Relaxed point defects in Sr2SnO4 (Pbam)

Each is one defect in a periodic cell, named by the atoms that it adds and removes. Nearby atoms may have rearranged, and its site needn't be the most stable one. Unless it was free, the lattice is the bulk crystal's, which may come from another functional.

One interstitial Sn atom (O48Sn13Sr24, charge +1, atomic moments summing to 0.7 μB), loosely relaxed in r2SCAN:
85
Lattice="6.0883 -10.1003 0 6.0883 10.1003 0 6.0883 0 10.1146" pbc="T T T"
O 4.368 -5.546 0.016
O 7.859 -4.51 0.035
Sr 5.629 -3.227 0.017
O 4.811 -0.478 0
O 7.411 0.505 0.02
Sr 6.571 3.253 0.016
O 4.358 4.583 0.04
O 7.84 5.563 0.015
O 8.281 -6.917 1.686
Sn 9.147 -5.016 1.686
O 3.774 -3.14 1.686
O 10.035 -3.051 1.685
O 6.831 -1.877 1.686
Sn 10.92 -0.55 1.686
Sn 6.093 0.014 1.685
Sn 1.497 0.536 1.686
O 11.741 1.412 1.686
O 5.376 1.91 1.686
O 8.435 3.171 1.686
Sn 9.147 5.068 1.686
O 6.64 8.623 1.685
O 10.446 -5.517 3.331
O 7.859 -4.51 3.336
Sr 6.523 -6.849 3.448
Sr 5.63 -3.227 3.354
Sr 8.579 -1.896 3.422
O 4.812 -0.478 3.371
O 7.411 0.505 3.351
Sr 9.552 1.835 3.445
Sr 3.611 1.938 3.418
Sr 6.571 3.253 3.355
O 10.456 4.554 3.355
O 7.84 5.563 3.356
Sr 8.74 8.314 3.447
Sr 11.783 -3.258 3.46
O 10.71 -0.57 3.752
O 13.646 0.604 3.863
Sn 6.104 0.017 4.997
O 5.36 1.916 5.049
O 8.343 -6.849 5.062
Sn 9.142 -5.022 5.085
O 9.94 -3.191 5.066
O 6.842 -1.886 5.054
O 12.966 -1.868 5.104
O 11.372 1.891 5.11
O 8.37 3.201 5.056
Sn 9.142 5.064 5.069
O 9.919 6.926 5.051
Sn 12.2 0.024 5.227
O 4.795 -0.472 6.642
O 7.407 0.504 6.608
Sr 9.55 -8.283 6.694
O 10.447 -5.532 6.75
Sr 8.725 -1.787 6.716
Sr 6.516 3.256 6.715
O 10.446 4.568 6.736
O 7.838 5.573 6.729
Sr 11.763 6.879 6.711
O 7.838 -4.527 6.756
Sr 11.763 -3.222 6.775
Sr 14.813 -1.788 6.77
O 10.884 -0.472 6.844
Sr 9.55 1.817 6.792
Sr 12.604 3.256 6.77
O 13.495 0.503 6.878
Sn 6.112 0.025 8.258
O 11.372 -8.21 8.376
Sn 9.143 -5.035 8.417
O 9.919 -3.174 8.434
O 6.878 -1.868 8.381
O 12.93 -1.886 8.432
O 11.448 1.916 8.436
O 14.458 3.201 8.429
O 8.344 3.251 8.424
Sn 9.142 5.079 8.401
O 9.941 6.909 8.42
Sn 12.192 0.017 8.489
O 7.557 0.604 9.624
O 16.798 -0.57 9.734
Sr 12.612 -6.849 10.038
Sr 8.741 -1.786 10.038
Sr 15.64 1.836 10.04
Sr 11.784 6.841 10.025
Sr 14.667 -1.896 10.063
Sr 9.699 1.938 10.068

O in place of one Sr atom (O49Sn12Sr23, charge +2, atomic moments summing to 1.7 μB), loosely relaxed in r2SCAN:
84
Lattice="6.0883 -10.1003 0 6.0883 10.1003 0 6.0883 0 10.1146" pbc="T T T"
O 4.781 -0.52 0.003
O 7.366 0.513 0.012
O 8.025 5.48 0.006
Sr 5.705 6.818 0.002
Sr 9.491 1.745 0.062
Sn 9.141 -4.976 1.623
O 8.446 -6.876 1.717
O 3.899 -3.3 1.661
O 9.959 -3.121 1.683
O 6.858 -1.857 1.696
Sn 6.054 -0.005 1.685
Sn 12.221 -0.036 1.658
O 11.292 1.764 1.709
O 5.271 1.855 1.69
O 8.363 3.207 1.69
O 6.91 8.187 1.669
Sn 8.973 5.099 1.901
Sr 6.486 -6.84 3.164
O 10.41 -5.541 3.313
O 7.82 -4.502 3.313
O 10.887 -0.492 3.336
O 13.484 0.496 3.308
Sr 5.668 -3.212 3.403
Sr 11.713 -3.181 3.38
Sr 8.687 -1.786 3.365
O 4.776 -0.496 3.425
O 7.37 0.535 3.404
Sr 3.458 1.787 3.376
Sr 9.521 1.842 3.42
Sr 6.464 3.218 3.406
O 10.351 4.547 3.426
Sr 8.704 8.3 3.375
O 7.737 5.583 3.454
Sn 9.093 -5.051 4.947
O 8.283 -6.908 4.985
O 9.879 -3.185 5.05
O 12.976 -1.824 5.046
Sn 12.186 0.032 5.043
O 11.384 1.883 5.009
O 6.859 -1.804 5.107
Sn 6.089 0.056 5.085
O 5.302 1.908 5.122
O 8.299 3.214 5.103
O 9.89 6.934 5.067
Sn 9.111 5.066 5.156
O 10.35 -5.584 6.64
Sr 9.511 -8.221 6.707
O 7.757 -4.55 6.668
Sr 11.763 -3.203 6.714
Sr 8.725 -1.822 6.737
O 10.871 -0.505 6.721
O 13.464 0.542 6.729
Sr 9.556 1.792 6.736
Sr 12.555 3.212 6.689
Sr 11.733 6.865 6.737
Sr 14.798 -1.758 6.764
Sr 6.548 3.35 6.848
O 10.414 4.559 6.784
O 7.831 5.604 6.79
O 4.791 -0.349 6.9
O 7.37 0.536 6.855
Sn 9.02 -5.042 8.219
O 9.988 -3.315 8.447
O 6.946 -1.987 8.424
O 12.957 -1.856 8.425
Sn 12.149 -0.003 8.436
O 11.354 1.856 8.427
O 8.442 3.226 8.383
O 14.444 3.185 8.435
O 9.969 6.973 8.421
Sn 6.178 -0.122 8.478
Sn 9.145 5.123 8.487
O 11.383 -8.043 8.575
O 11.874 -7.077 9.58
O 11.059 -6.002 9.636
O 14.037 -4.411 10.11
Sr 11.879 -3.329 10.109
Sr 8.783 -1.889 10.114
Sr 14.82 -1.799 10.111
O 16.999 -0.472 10.054
O 7.413 0.369 10.094
Sr 9.426 1.845 10.113
Sr 12.56 3.184 10.107
O 10.49 4.589 10.107

O in place of one Sr atom (O49Sn12Sr23, charge -2), loosely relaxed in r2SCAN:
84
Lattice="6.0883 -10.1003 0 6.0883 10.1003 0 6.0883 0 10.1146" pbc="T T T"
O 4.124 -5.496 0.024
Sr 9.936 2.116 0.002
O 5.564 -5.909 0.131
Sn 9.19 -5.018 1.639
O 8.507 -6.884 1.733
O 3.84 -3.209 1.703
O 9.991 -3.151 1.702
O 6.862 -1.886 1.663
Sn 12.209 -0.094 1.672
Sn 6.08 -0.013 1.661
O 5.295 1.848 1.702
O 8.33 3.203 1.74
O 6.926 8.15 1.703
O 11.307 1.655 1.828
Sn 9.026 5.09 1.798
Sr 6.482 -6.828 3.005
O 7.858 -4.494 3.321
Sr 8.704 -1.845 3.347
O 10.483 -5.507 3.392
Sr 5.664 -3.236 3.363
Sr 11.744 -3.216 3.404
O 10.905 -0.623 3.429
O 4.793 -0.524 3.367
O 13.52 0.44 3.355
O 7.385 0.476 3.383
Sr 3.472 1.803 3.371
Sr 9.517 1.78 3.401
Sr 6.486 3.216 3.445
O 10.382 4.553 3.394
O 7.784 5.563 3.432
Sr 8.718 8.288 3.388
O 8.305 -6.904 4.978
Sn 9.125 -5.06 4.984
O 6.899 -1.877 5.028
Sn 12.184 -0.012 5.039
O 11.396 1.853 5.002
O 9.903 6.911 5.041
O 9.902 -3.19 5.069
O 12.99 -1.878 5.081
Sn 6.093 -0.012 5.064
O 5.307 1.855 5.098
O 8.301 3.193 5.122
Sn 9.125 5.038 5.117
Sr 12.581 3.214 6.648
Sr 9.526 -8.316 6.711
O 10.392 -5.552 6.719
O 7.789 -4.54 6.674
Sr 11.756 -3.237 6.739
Sr 8.72 -1.809 6.717
O 4.818 -0.608 6.685
O 10.885 -0.524 6.742
O 7.431 0.451 6.746
O 13.477 0.48 6.721
Sr 9.572 1.803 6.732
O 10.484 4.59 6.708
Sr 11.747 6.884 6.703
Sr 14.796 -1.838 6.757
O 7.857 5.6 6.781
Sr 6.505 3.251 7.044
O 11.325 -8.418 8.29
Sn 9.027 -5.012 8.308
O 9.935 -3.217 8.406
O 6.929 -1.941 8.399
O 12.954 -1.885 8.439
Sn 6.124 -0.082 8.438
Sn 12.173 -0.012 8.444
O 11.389 1.85 8.4
O 8.505 3.214 8.363
O 14.428 3.201 8.37
O 9.991 6.948 8.398
Sn 9.191 5.08 8.46
O 14.156 -4.347 10.105
Sr 11.857 -3.455 10.113
Sr 8.771 -1.855 10.11
Sr 14.822 -1.781 10.108
O 17.026 -0.588 10.106
O 10.863 -0.483 10.108
O 7.435 0.333 10.114
O 13.481 0.507 10.112
Sr 9.397 1.882 10.108
Sr 12.65 3.114 10.109
O 10.548 4.568 10.108
O 13.929 5.536 10.101
Sr 11.781 6.847 10.106

O in place of one Sr atom (O49Sn12Sr23, charge +1, atomic moments summing to 0.9 μB), loosely relaxed in r2SCAN:
84
Lattice="6.0883 -10.1003 0 6.0883 10.1003 0 6.0883 0 10.1146" pbc="T T T"
Sr 8.722 -1.823 0
O 4.78 -0.527 0.006
O 7.369 0.504 0.013
O 8.021 5.482 0.008
Sr 5.698 6.802 0.006
Sr 9.491 1.746 0.056
Sn 9.15 -5.021 1.646
O 8.441 -6.88 1.729
O 3.895 -3.296 1.655
O 9.951 -3.149 1.689
O 6.849 -1.865 1.693
Sn 6.051 -0.007 1.683
Sn 12.204 -0.036 1.669
O 11.276 1.756 1.697
O 5.285 1.856 1.69
O 8.367 3.204 1.691
O 6.898 8.188 1.67
Sn 8.978 5.096 1.894
Sr 6.504 -6.849 3.127
O 7.826 -4.486 3.335
O 13.481 0.499 3.312
O 10.454 -5.506 3.374
Sr 5.664 -3.211 3.404
Sr 11.704 -3.183 3.392
Sr 8.684 -1.799 3.365
O 4.779 -0.494 3.422
O 10.89 -0.523 3.359
O 7.375 0.527 3.403
Sr 3.462 1.826 3.362
Sr 9.531 1.833 3.425
Sr 6.47 3.225 3.41
O 10.362 4.555 3.409
O 7.747 5.595 3.441
Sr 8.703 8.312 3.371
O 8.284 -6.898 4.991
Sn 9.105 -5.046 4.955
Sn 12.182 0.024 5.043
O 11.391 1.878 5.006
O 9.869 -3.168 5.07
O 6.858 -1.807 5.11
O 12.986 -1.829 5.054
Sn 6.094 0.055 5.083
O 5.313 1.908 5.125
O 8.307 3.224 5.092
Sn 9.124 5.075 5.147
O 9.889 6.951 5.055
Sr 9.511 -8.218 6.695
O 10.355 -5.579 6.655
O 7.763 -4.542 6.685
Sr 11.757 -3.205 6.715
Sr 8.722 -1.813 6.749
O 10.874 -0.513 6.731
O 13.467 0.532 6.732
Sr 9.562 1.814 6.748
Sr 12.558 3.215 6.676
O 10.451 4.588 6.731
Sr 11.731 6.861 6.734
Sr 14.798 -1.768 6.769
O 7.839 5.62 6.771
O 4.791 -0.352 6.899
O 7.369 0.53 6.859
Sr 6.557 3.354 6.862
Sn 9.027 -5.048 8.229
O 6.932 -1.983 8.429
O 12.95 -1.864 8.431
Sn 12.146 -0.006 8.439
O 11.368 1.855 8.425
O 8.434 3.227 8.355
O 14.442 3.18 8.431
O 9.966 6.951 8.418
O 9.982 -3.312 8.454
Sn 6.168 -0.11 8.481
Sn 9.155 5.087 8.471
O 11.358 -8.05 8.555
O 11.853 -7.073 9.576
O 11.029 -5.978 9.619
O 16.986 -0.487 10.048
O 14.063 -4.397 10.11
Sr 11.87 -3.342 10.108
Sr 8.778 -1.88 10.113
O 7.396 0.367 10.094
Sr 9.368 1.898 10.109
Sr 12.56 3.17 10.106
O 10.503 4.577 10.104

O in place of one Sr atom (O49Sn12Sr23, charge -1, atomic moments summing to 0.9 μB), loosely relaxed in r2SCAN:
84
Lattice="6.0883 -10.1003 0 6.0883 10.1003 0 6.0883 0 10.1146" pbc="T T T"
O 4.331 -5.664 0.059
O 5.678 -5.943 0.175
Sn 9.167 -5.023 1.637
O 8.487 -6.89 1.727
O 3.866 -3.251 1.674
O 9.97 -3.158 1.691
O 6.879 -1.864 1.68
Sn 12.206 -0.051 1.66
Sn 6.086 0 1.673
O 11.291 1.718 1.741
O 5.297 1.855 1.686
O 8.345 3.193 1.704
O 6.915 8.172 1.694
Sn 9.034 5.071 1.838
Sr 6.498 -6.859 3.053
O 7.853 -4.495 3.323
O 13.507 0.469 3.339
O 10.474 -5.512 3.381
Sr 5.674 -3.244 3.377
Sr 11.736 -3.209 3.391
Sr 8.713 -1.818 3.355
O 10.909 -0.584 3.408
O 4.802 -0.521 3.367
O 7.385 0.5 3.377
Sr 3.477 1.81 3.366
Sr 9.54 1.799 3.402
Sr 6.492 3.216 3.442
O 10.381 4.538 3.403
O 7.782 5.565 3.424
Sr 8.718 8.298 3.372
O 8.307 -6.902 4.985
Sn 9.124 -5.058 4.965
O 6.903 -1.866 5.038
Sn 12.189 -0.003 5.035
O 11.405 1.861 5.005
O 9.897 6.915 5.033
O 9.898 -3.187 5.072
O 12.99 -1.866 5.066
Sn 6.099 -0.003 5.068
O 5.316 1.862 5.095
O 8.305 3.197 5.116
Sn 9.123 5.042 5.133
Sr 9.544 -8.302 6.699
O 10.386 -5.564 6.708
O 7.785 -4.534 6.677
Sr 11.764 -3.243 6.724
Sr 8.719 -1.803 6.732
Sr 14.801 -1.816 6.746
O 4.82 -0.583 6.695
O 10.888 -0.522 6.739
O 13.474 0.501 6.727
Sr 9.57 1.809 6.734
Sr 12.581 3.215 6.655
O 10.475 4.588 6.718
Sr 11.736 6.892 6.71
O 7.419 0.472 6.762
O 7.849 5.602 6.775
Sr 6.506 3.227 7.031
Sn 9.028 -5.032 8.262
O 11.292 -8.377 8.361
O 9.964 -3.266 8.439
O 6.915 -1.924 8.406
O 12.967 -1.867 8.423
Sn 6.117 -0.046 8.444
Sn 12.176 -0.002 8.433
O 11.39 1.855 8.414
O 8.487 3.21 8.369
O 14.441 3.191 8.401
O 9.969 6.943 8.408
Sn 9.166 5.077 8.458
O 14.079 -4.372 10.105
Sr 11.858 -3.269 10.113
Sr 8.753 -1.858 10.109
Sr 14.83 -1.808 10.108
O 17.005 -0.594 10.109
O 10.897 -0.534 10.109
O 7.429 0.334 10.11
O 13.498 0.515 10.11
Sr 15.772 1.811 10.108
Sr 9.382 1.879 10.106
Sr 12.607 3.16 10.109
O 10.52 4.585 10.105
O 14.034 5.512 10.102
Sr 11.788 6.84 10.106

O in place of one Sn atom (O49Sn11Sr24, charge +2, atomic moments summing to 3.3 μB), loosely relaxed in r2SCAN:
84
Lattice="6.0883 -10.1003 0 6.0883 10.1003 0 6.0883 0 10.1146" pbc="T T T"
O 4.351 -5.59 0.027
O 7.829 -4.554 0.002
Sr 5.625 -3.286 0.029
Sr 8.588 -1.91 0.02
O 4.766 -0.459 0.05
Sr 3.575 1.906 0.042
Sr 6.524 3.292 0.024
O 4.324 4.547 0.005
O 7.824 5.564 0.015
O 7.395 0.466 0.062
O 8.304 -6.922 1.694
Sn 9.119 -5.047 1.702
O 3.782 -3.162 1.699
O 9.941 -3.181 1.689
O 6.816 -1.898 1.705
Sn 6.092 0.003 1.696
O 11.365 1.522 1.729
O 5.363 1.898 1.702
O 8.383 3.172 1.677
Sn 9.123 5.064 1.692
O 7.001 8.055 1.688
O 11.628 0.175 1.937
O 10.825 -0.349 2.875
Sr 8.621 -1.886 3.345
O 4.812 -0.469 3.332
O 7.442 0.478 3.343
Sr 6.578 -6.937 3.436
O 10.417 -5.542 3.379
O 7.828 -4.527 3.365
Sr 5.612 -3.271 3.369
Sr 11.761 -3.292 3.401
Sr 3.527 1.882 3.397
Sr 6.504 3.278 3.371
O 10.437 4.494 3.372
O 7.825 5.533 3.382
Sr 8.717 8.414 3.442
Sr 9.458 1.913 3.453
O 13.779 0.58 3.947
O 9.918 -3.136 5.039
O 6.872 -1.88 5.029
Sn 6.106 0.006 4.951
O 5.35 1.893 5.043
O 8.317 -6.841 5.095
Sn 9.119 -5.002 5.077
O 12.88 -1.854 5.082
O 11.358 1.789 5.055
O 8.328 3.215 5.105
Sn 9.12 5.069 5.075
O 9.892 6.925 5.065
Sn 12.415 0.091 5.343
O 4.788 -0.505 6.573
O 7.414 0.508 6.602
Sr 9.554 -8.264 6.682
O 10.426 -5.517 6.748
Sr 8.724 -1.803 6.727
Sr 6.492 3.274 6.738
Sr 11.757 6.876 6.715
O 7.832 -4.504 6.769
Sr 11.74 -3.221 6.777
Sr 14.802 -1.818 6.792
O 10.927 -0.468 6.809
Sr 9.56 1.809 6.8
Sr 12.588 3.293 6.791
O 10.418 4.557 6.777
O 7.834 5.57 6.78
O 13.556 0.519 7.002
Sn 6.081 0.006 8.145
O 11.37 -8.254 8.422
Sn 9.129 -5.035 8.433
O 6.87 -1.835 8.407
O 14.429 3.204 8.431
Sn 9.12 5.052 8.441
O 9.925 6.934 8.432
O 9.907 -3.171 8.454
O 12.913 -1.887 8.469
Sn 12.163 0 8.542
O 11.42 1.895 8.464
O 8.31 3.174 8.453
O 16.718 -0.631 9.503
O 7.575 0.647 9.569
Sr 15.546 1.793 10.031
Sr 12.614 -6.899 10.106
Sr 8.749 -1.771 10.075
Sr 11.736 6.866 10.08

O in place of one Sn atom (O49Sn11Sr24, charge -2), loosely relaxed in r2SCAN:
84
Lattice="6.0883 -10.1003 0 6.0883 10.1003 0 6.0883 0 10.1146" pbc="T T T"
O 4.401 -5.612 0.023
O 7.829 -4.587 0.017
Sr 5.653 -3.277 0.007
Sr 2.526 -1.736 0.009
O 4.791 -0.494 0.029
O 7.383 0.497 0.036
Sr 3.51 1.832 0.004
Sr 6.56 3.235 0.005
O 4.358 4.547 0.018
Sr 5.688 6.971 0
O 8.342 -6.935 1.702
Sn 9.135 -5.05 1.68
O 3.862 -3.209 1.681
O 9.915 -3.174 1.687
O 6.872 -1.885 1.679
Sn 6.096 -0.005 1.678
O 5.353 1.887 1.679
O 8.382 3.164 1.687
Sn 9.134 5.052 1.677
O 7.019 7.923 1.688
O 11.338 1.581 1.899
O 11.089 0.118 2.061
Sr 11.823 -3.201 3.333
Sr 8.687 -1.829 3.334
O 4.82 -0.488 3.307
O 7.428 0.492 3.319
Sr 8.641 8.383 3.345
Sr 6.575 -6.973 3.428
O 10.444 -5.532 3.366
O 7.83 -4.56 3.359
Sr 5.639 -3.251 3.358
Sr 3.547 1.875 3.386
Sr 6.525 3.265 3.359
O 10.466 4.499 3.381
O 7.848 5.48 3.402
O 10.808 -0.302 3.488
Sr 9.494 1.885 3.468
O 13.842 0.591 4.001
O 9.914 -3.137 5.038
O 6.905 -1.901 4.993
Sn 6.118 -0.005 4.975
O 5.354 1.902 5.014
O 9.901 6.926 5.034
O 8.355 -6.852 5.09
Sn 9.14 -5.005 5.059
O 12.922 -1.855 5.105
O 8.345 3.192 5.104
Sn 9.134 5.058 5.066
Sn 12.335 0.086 5.229
O 11.395 1.89 5.15
O 4.818 -0.502 6.529
O 7.414 0.479 6.559
Sr 9.569 -8.331 6.692
O 10.454 -5.503 6.722
Sr 11.747 -3.204 6.746
Sr 6.503 3.269 6.724
O 10.445 4.556 6.735
O 7.824 5.565 6.733
Sr 11.753 6.881 6.708
O 7.84 -4.539 6.751
Sr 8.702 -1.808 6.755
Sr 14.844 -1.778 6.763
O 10.898 -0.486 6.781
Sr 9.528 1.787 6.815
Sr 12.613 3.267 6.796
O 13.505 0.512 6.951
O 11.4 -8.17 8.334
O 6.861 -1.908 8.339
Sn 6.091 0.004 8.307
Sn 9.162 -5.072 8.437
O 9.923 -3.195 8.448
O 12.946 -1.889 8.448
O 8.338 3.221 8.427
O 14.483 3.15 8.419
Sn 9.132 5.052 8.43
O 9.908 6.883 8.394
Sn 12.17 -0.011 8.5
O 11.401 1.878 8.459
O 16.627 -0.496 9.412
O 7.646 0.573 9.527
Sr 12.651 -7.094 10.113
Sr 14.794 -1.845 10.082
Sr 15.684 1.692 10.082
O 13.942 5.479 10.077

O in place of one Sn atom (O49Sn11Sr24, charge -4), loosely relaxed in r2SCAN:
84
Lattice="6.0883 -10.1003 0 6.0883 10.1003 0 6.0883 0 10.1146" pbc="T T T"
O 7.826 -4.608 0.014
Sr 5.626 -3.276 0.004
Sr 2.522 -1.751 0.001
Sr 6.553 3.236 0.003
O 4.359 4.545 0.014
Sr 5.677 6.968 0.008
O 4.8 -0.511 0.058
O 7.402 0.481 0.057
O 8.394 -6.97 1.685
Sn 9.134 -5.075 1.686
O 3.838 -3.205 1.686
O 9.902 -3.197 1.686
O 6.854 -1.908 1.686
Sn 6.1 -0.02 1.684
O 11.587 1.401 1.686
O 5.339 1.867 1.687
O 11.033 2.807 1.686
O 8.308 3.193 1.686
Sn 9.137 5.037 1.686
O 6.982 7.969 1.686
O 4.801 -0.509 3.314
O 7.4 0.481 3.314
Sr 6.582 -7.087 3.395
O 10.448 -5.555 3.358
O 7.826 -4.608 3.359
Sr 5.626 -3.276 3.368
Sr 11.765 -3.131 3.364
Sr 8.694 -1.865 3.384
Sr 9.652 1.718 3.377
Sr 3.518 1.81 3.391
Sr 6.553 3.237 3.369
O 7.806 5.498 3.412
Sr 8.611 8.35 3.37
O 10.435 4.624 3.455
O 13.795 0.52 4.041
O 10.536 -0.535 4.068
O 6.871 -1.921 5.006
Sn 6.101 -0.021 4.976
O 5.323 1.879 5.014
O 8.386 -6.908 5.1
Sn 9.14 -5.065 5.062
O 9.897 -3.227 5.084
O 8.385 3.145 5.061
Sn 9.131 5.047 5.057
O 9.879 6.941 5.073
O 12.949 -1.933 5.166
Sn 12.174 -0.023 5.178
O 11.408 1.902 5.168
O 4.805 -0.515 6.537
O 7.386 0.479 6.545
Sr 9.541 -8.365 6.715
O 10.453 -5.545 6.74
O 7.814 -4.586 6.746
Sr 8.733 -1.766 6.708
Sr 6.522 3.224 6.707
O 10.452 4.557 6.747
O 7.814 5.514 6.74
Sr 11.743 6.853 6.712
Sr 11.744 -3.248 6.773
Sr 14.821 -1.768 6.778
Sr 9.542 1.735 6.77
Sr 12.609 3.225 6.779
O 13.473 0.478 6.941
O 10.895 -0.516 6.95
O 11.407 -8.2 8.318
O 6.86 -1.934 8.321
Sn 6.088 -0.023 8.307
Sn 9.131 -5.054 8.428
O 9.879 -3.159 8.413
O 14.474 3.145 8.425
O 8.386 3.192 8.387
Sn 9.139 5.036 8.425
O 9.898 6.874 8.403
O 12.96 -1.921 8.48
Sn 12.188 -0.021 8.513
O 11.412 1.88 8.472
O 16.625 -0.535 9.416
O 7.706 0.521 9.447
O 10.434 -5.476 10.031
Sr 12.669 -7.086 10.092
Sr 14.782 -1.866 10.104
Sr 15.74 1.719 10.111
Sr 9.608 1.809 10.096
O 13.894 5.497 10.074

O in place of one Sn atom (O49Sn11Sr24, charge +3, atomic moments summing to 0.8 μB), loosely relaxed in r2SCAN:
84
Lattice="6.0883 -10.1003 0 6.0883 10.1003 0 6.0883 0 10.1146" pbc="T T T"
O 4.36 -5.61 0.029
O 7.828 -4.569 0.013
Sr 5.66 -3.29 0.018
Sr 3.567 1.906 0.04
Sr 6.525 3.269 0.025
O 4.319 4.521 0.012
O 7.844 5.549 0.006
O 4.772 -0.464 0.075
O 7.388 0.498 0.081
O 8.285 -6.928 1.71
Sn 9.116 -5.047 1.684
O 3.798 -3.164 1.685
O 9.948 -3.177 1.673
O 6.853 -1.895 1.683
Sn 6.105 0.003 1.706
O 5.373 1.903 1.703
O 8.37 3.191 1.71
Sn 9.132 5.065 1.694
O 7.01 8.051 1.67
O 11.399 1.53 1.792
O 11.599 0.166 1.944
O 10.894 -0.337 2.983
Sr 8.633 -1.887 3.342
O 4.803 -0.469 3.314
O 7.446 0.471 3.342
Sr 6.531 -6.837 3.428
O 10.406 -5.555 3.377
O 7.831 -4.543 3.375
Sr 5.638 -3.261 3.359
Sr 11.756 -3.278 3.38
Sr 3.591 1.918 3.37
Sr 6.513 3.299 3.374
O 10.433 4.514 3.381
O 7.828 5.569 3.378
Sr 8.77 8.342 3.42
Sr 9.446 1.906 3.467
O 13.846 0.613 4.143
Sn 6.104 -0.002 4.937
O 9.936 -3.149 5.036
O 6.877 -1.893 5.015
O 12.893 -1.748 5.011
O 5.351 1.893 5.039
O 8.294 -6.913 5.067
Sn 9.13 -5.024 5.063
O 11.359 1.807 5.065
O 8.314 3.219 5.103
Sn 9.116 5.069 5.078
O 9.894 6.925 5.058
Sn 12.303 0.103 5.464
O 4.799 -0.52 6.525
O 7.403 0.491 6.591
Sr 9.534 -8.312 6.69
O 10.414 -5.549 6.721
O 7.836 -4.542 6.729
Sr 8.698 -1.839 6.724
Sr 6.481 3.267 6.73
Sr 11.743 6.852 6.701
Sr 11.746 -3.216 6.764
Sr 14.827 -1.801 6.798
O 10.874 -0.493 6.848
Sr 9.522 1.817 6.818
Sr 12.572 3.292 6.806
O 10.402 4.548 6.764
O 7.818 5.579 6.761
O 13.517 0.524 7.034
Sn 6.077 -0.042 8.118
O 11.341 -8.287 8.427
Sn 9.141 -5.06 8.431
O 9.927 -3.205 8.43
O 6.838 -1.878 8.422
O 14.429 3.193 8.421
Sn 9.111 5.059 8.433
O 9.927 6.913 8.439
O 12.928 -1.877 8.468
O 11.401 1.883 8.462
O 8.292 3.182 8.451
Sn 12.165 0.002 8.598
O 16.619 -0.324 9.383
O 7.616 0.617 9.488
Sr 8.758 -1.786 10.043
Sr 12.62 -6.915 10.107
Sr 14.743 -1.835 10.111
Sr 15.549 1.84 10.08
Sr 11.757 6.786 10.072

O in place of one Sn atom (O49Sn11Sr24, charge +1, atomic moments summing to 2.5 μB), loosely relaxed in r2SCAN:
84
Lattice="6.0883 -10.1003 0 6.0883 10.1003 0 6.0883 0 10.1146" pbc="T T T"
O 4.372 -5.575 0.022
O 7.822 -4.571 0.004
Sr 5.655 -3.27 0.02
O 4.76 -0.465 0.043
O 7.381 0.488 0.049
Sr 3.564 1.902 0.035
Sr 6.55 3.271 0.018
O 4.337 4.538 0.011
O 7.834 5.56 0.007
O 8.312 -6.926 1.693
Sn 9.12 -5.045 1.689
O 3.793 -3.161 1.685
O 9.928 -3.179 1.689
O 6.843 -1.888 1.688
Sn 6.096 0.003 1.693
O 5.354 1.894 1.696
O 8.39 3.169 1.674
Sn 9.135 5.058 1.684
O 7.002 8.052 1.684
O 11.364 1.571 1.776
O 11.576 0.178 1.936
O 10.833 -0.315 2.995
Sr 8.643 -1.855 3.328
O 4.822 -0.476 3.334
Sr 6.573 -6.943 3.432
O 10.421 -5.539 3.375
O 7.827 -4.532 3.36
Sr 5.626 -3.262 3.36
Sr 11.764 -3.279 3.378
O 7.431 0.487 3.354
Sr 3.527 1.882 3.403
Sr 9.473 1.903 3.442
Sr 6.508 3.27 3.364
O 10.447 4.506 3.37
O 7.832 5.527 3.367
Sr 8.709 8.415 3.424
O 13.786 0.578 3.952
O 9.913 -3.128 5.03
O 6.876 -1.88 5.018
Sn 6.102 0.005 4.988
O 5.347 1.893 5.037
O 9.893 6.924 5.048
O 8.324 -6.841 5.094
Sn 9.122 -4.999 5.069
O 12.884 -1.855 5.08
O 11.368 1.819 5.082
O 8.329 3.203 5.089
Sn 9.123 5.062 5.068
Sn 12.392 0.089 5.315
O 4.76 -0.509 6.581
Sr 9.557 -8.271 6.692
O 10.43 -5.506 6.734
Sr 8.697 -1.799 6.735
O 7.375 0.489 6.668
Sr 6.491 3.266 6.733
O 10.417 4.536 6.746
Sr 11.749 6.87 6.712
O 7.834 -4.512 6.762
Sr 11.737 -3.212 6.763
Sr 14.796 -1.83 6.783
O 10.909 -0.473 6.795
Sr 9.545 1.803 6.794
Sr 12.589 3.287 6.795
O 7.82 5.556 6.754
O 13.54 0.518 6.986
Sn 5.984 -0.031 8.244
O 11.382 -8.21 8.378
Sn 9.139 -5.043 8.43
O 6.868 -1.86 8.379
O 8.32 3.175 8.449
O 14.45 3.192 8.435
Sn 9.123 5.041 8.428
O 9.901 6.89 8.405
O 9.916 -3.176 8.45
O 12.921 -1.883 8.464
Sn 12.159 0 8.53
O 11.408 1.893 8.46
O 7.535 0.625 9.63
O 16.756 -0.56 9.661
Sr 15.622 1.727 10.049
Sr 12.61 -6.922 10.096
Sr 14.752 -1.86 10.102
Sr 8.721 -1.778 10.062
Sr 11.712 6.928 10.068
